Relaxed crystal structures

Cs3NdO3 (C2/m), relaxed in r2SCAN+rVV10:
{"group": "C2/m", "cell": {"a": 8.022, "b": 12.705, "c": 7.637, "beta": 99.98}, "sites": [["Cs", "4g", 0, 0.2073, 0], ["Cs", "4h", 0, 0.26, 0.5], ["Cs", "4i", 0.3553, 0, 0.145], ["Nd", "4i", 0.1795, 0, 0.6544], ["O", "4i", 0.1056, 0, 0.3507], ["O", "8j", 0.1871, 0.3579, 0.23]]}

Li3NdOSe2 (P4/nmm), relaxed in r2SCAN+rVV10:
{"group": "P4/nmm", "origin": 2, "cell": {"a": 4.067, "c": 14.968}, "sites": [["O", "2a", 0.75, 0.25, 0], ["Nd", "2c", 0.25, 0.25, 0.0775], ["Se", "2c", 0.25, 0.25, 0.8058], ["Li", "4f", 0.75, 0.25, 0.2976], ["Se", "2c", 0.25, 0.25, 0.3987], ["Li", "2b", 0.75, 0.25, 0.5]]}

Li3NdOTeSe (P4/nmm), relaxed in r2SCAN+rVV10:
{"group": "P4/nmm", "origin": 2, "cell": {"a": 4.162, "c": 15.631}, "sites": [["O", "2a", 0.75, 0.25, 0], ["Nd", "2c", 0.25, 0.25, 0.071], ["Se", "2c", 0.25, 0.25, 0.8177], ["Li", "4f", 0.75, 0.25, 0.2798], ["Te", "2c", 0.25, 0.25, 0.3899], ["Li", "2b", 0.75, 0.25, 0.5]]}

Li2NdCuOSe2 (P4/nmm), relaxed in r2SCAN+rVV10:
{"group": "P4/nmm", "origin": 2, "cell": {"a": 4.038, "c": 14.851}, "sites": [["O", "2a", 0.75, 0.25, 0], ["Nd", "2c", 0.25, 0.25, 0.079], ["Se", "2c", 0.25, 0.25, 0.8033], ["Li", "4f", 0.75, 0.25, 0.3007], ["Se", "2c", 0.25, 0.25, 0.4015], ["Cu", "2b", 0.75, 0.25, 0.5]]}

Li2NdCuOSeS (P4/nmm), relaxed in r2SCAN+rVV10:
{"group": "P4/nmm", "origin": 2, "cell": {"a": 3.981, "c": 14.524}, "sites": [["O", "2a", 0.75, 0.25, 0], ["Nd", "2c", 0.25, 0.25, 0.0827], ["Se", "2c", 0.25, 0.25, 0.7966], ["Li", "4f", 0.75, 0.25, 0.3106], ["S", "2c", 0.25, 0.25, 0.4071], ["Cu", "2b", 0.75, 0.25, 0.5]]}

Li2NdCuOSeS (Pmmn), relaxed in r2SCAN+rVV10:
{"group": "Pmmn", "origin": 2, "cell": {"a": 3.989, "b": 3.996, "c": 14.342}, "sites": [["O", "2b", 0.25, 0.75, 0.0011], ["Nd", "2a", 0.25, 0.25, 0.0832], ["S", "2a", 0.25, 0.25, 0.8031], ["Cu", "2b", 0.25, 0.75, 0.2824], ["Li", "2b", 0.25, 0.75, 0.7071], ["Se", "2a", 0.25, 0.25, 0.3938], ["Li", "2b", 0.25, 0.75, 0.4984]]}

Li2NdCuOTeS (Pmmn), relaxed in r2SCAN+rVV10:
{"group": "Pmmn", "origin": 2, "cell": {"a": 4.076, "b": 4.07, "c": 14.959}, "sites": [["O", "2b", 0.25, 0.75, 0.0007], ["Nd", "2a", 0.25, 0.25, 0.0778], ["Te", "2a", 0.25, 0.25, 0.7965], ["Cu", "2b", 0.25, 0.75, 0.3155], ["Li", "2b", 0.25, 0.75, 0.681], ["S", "2a", 0.25, 0.25, 0.4063], ["Li", "2b", 0.25, 0.75, 0.4977]]}

Li2NdAgOTeS (Pmmn), relaxed in r2SCAN+rVV10:
{"group": "Pmmn", "origin": 2, "cell": {"a": 4.128, "b": 4.155, "c": 15.553}, "sites": [["O", "2b", 0.25, 0.75, 0.0007], ["Nd", "2a", 0.25, 0.25, 0.0729], ["Te", "2a", 0.25, 0.25, 0.8082], ["Ag", "2b", 0.25, 0.75, 0.3122], ["Li", "2b", 0.25, 0.75, 0.683], ["S", "2a", 0.25, 0.25, 0.4136], ["Li", "2b", 0.25, 0.75, 0.4987]]}

NaLiNdCuOSeS (Pmmn), relaxed in r2SCAN+rVV10:
{"group": "Pmmn", "origin": 2, "cell": {"a": 4.064, "b": 4.07, "c": 14.851}, "sites": [["O", "2b", 0.25, 0.75, 0.0011], ["Nd", "2a", 0.25, 0.25, 0.0779], ["S", "2a", 0.25, 0.25, 0.8127], ["Cu", "2b", 0.25, 0.75, 0.2668], ["Li", "2b", 0.25, 0.75, 0.7213], ["Se", "2a", 0.25, 0.25, 0.3722], ["Na", "2b", 0.25, 0.75, 0.4981]]}
